Relaxed structures: Cu9In4 with Zn on 8 of 16 In sites

The cell and atoms relaxed within their starting symmetry. The learned potential PET-MAD chose the sites of any additives.

The crystal (Cu36In8Zn8), relaxed in r2SCAN:
52
Lattice="8.8512 -0.0099 -0.0175 -0.0097 8.8399 -0.0166 -0.0173 -0.0162 8.8786" pbc="T T T"
Cu 2.851 2.852 0.208
Cu 6.307 6.33 0.468
Zn 8.121 8.119 0.618
Zn 1.21 1.199 1.079
Cu 4.443 4.423 1.289
Cu 7.465 1.49 1.351
Cu 1.493 7.466 1.362
In 4.071 7.182 1.642
In 7.197 4.056 1.656
In 1.553 4.712 1.748
In 4.71 1.515 1.764
Cu 8.293 6.362 2.422
Cu 6.382 8.266 2.41
Cu 0.043 0.046 2.998
Cu 2.633 0.305 2.964
Cu 0.298 2.626 3
Cu 2.85 2.85 2.994
Cu 5.849 5.833 2.979
Cu 5.265 3.488 3.619
Cu 3.493 5.262 3.605
In 1.542 7.077 4.146
In 7.05 1.49 4.15
Cu 7.57 4.426 4.399
Cu 4.429 7.553 4.393
Cu 4.303 1.295 4.529
Cu 1.297 4.322 4.526
In 7.18 7.181 4.739
Zn 1.737 1.678 4.883
Cu 3.468 3.491 5.426
Cu 5.262 5.306 5.399
Cu 0.081 0.085 5.74
Cu 5.86 2.801 6.024
Cu 8.654 2.837 5.982
Cu 2.887 5.92 6.049
Cu 2.938 8.578 6.077
Cu 5.706 0.165 6.223
Cu 0.276 5.854 6.185
Zn 3.981 1.716 7.192
Zn 1.699 4.037 7.198
In 7.06 4.685 7.304
Zn 4.718 7.001 7.342
Cu 7.38 7.415 7.301
Cu 1.434 1.441 7.415
Zn 7.665 1.175 7.586
Cu 4.339 4.374 7.602
Zn 1.153 7.728 7.617
Cu 2.692 5.961 8.547
Cu 5.856 2.636 8.584
Cu 3.11 -0.01 8.726
Cu 5.769 -0.019 8.766
Cu 0.041 3.078 8.766
Cu 0.048 5.809 8.792
